Relaxed structures: Pnma GeSe(001) on F-43m SiGe(110)

1 cell of GeSe(001) on 2 of SiGe(110), with [010] along [1-10]; the film is strained by +3.3% and +1.4% in the plane and −3.4% along its normal. The learned potential PET-MAD placed the film on the substrate, for up to three pairs of terminations. DFT then relaxed up to 6 Å on each side of the interface, with the rest of the substrate held and the rest of the film rigid, and the same atoms of each slab alone.

The strained slab of Pnma GeSe(001) alone (20 Ge and 20 Se atoms), relaxed in r2SCAN+rVV10:
40
Lattice="3.9106 0 0 0 11.061 0 0 0 35.84" pbc="T T F"
Ge 1.944 8.516 6.714
Se 1.942 6.291 7.919
Se 3.899 9.476 8.099
Ge 3.901 0.978 8.449
Ge 3.897 6.586 9.615
Se 1.946 0.768 10.121
Se 3.899 4.091 10.095
Ge 1.943 9.281 10.706
Ge 1.944 3.853 11.791
Se 1.946 6.334 12.41
Se 3.898 9.582 12.373
Ge 3.9 1.016 12.883
Ge 3.901 6.551 14.104
Se 1.941 0.804 14.576
Se 3.896 4.056 14.627
Ge 1.934 9.375 15.086
Ge 1.94 3.841 16.315
Se 1.946 6.334 16.826
Se 3.892 9.586 16.776
Ge 3.9 1.016 17.299
Ge 3.901 6.551 18.521
Se 1.941 0.804 18.992
Se 3.896 4.056 19.044
Ge 1.934 9.375 19.502
Ge 1.94 3.841 20.732
Se 1.946 6.334 21.243
Se 3.892 9.586 21.193
Ge 3.9 1.016 21.716
Ge 3.901 6.551 22.937
Se 1.941 0.804 23.409
Se 3.896 4.056 23.46
Ge 1.934 9.392 24.037
Ge 1.94 3.754 25.117
Se 1.944 6.28 25.723
Se 3.891 9.626 25.713
Ge 3.893 1.051 26.254
Ge 3.898 6.507 27.374
Se 3.899 3.961 27.793
Se 1.937 0.759 27.927
Ge 1.942 2.972 29.152
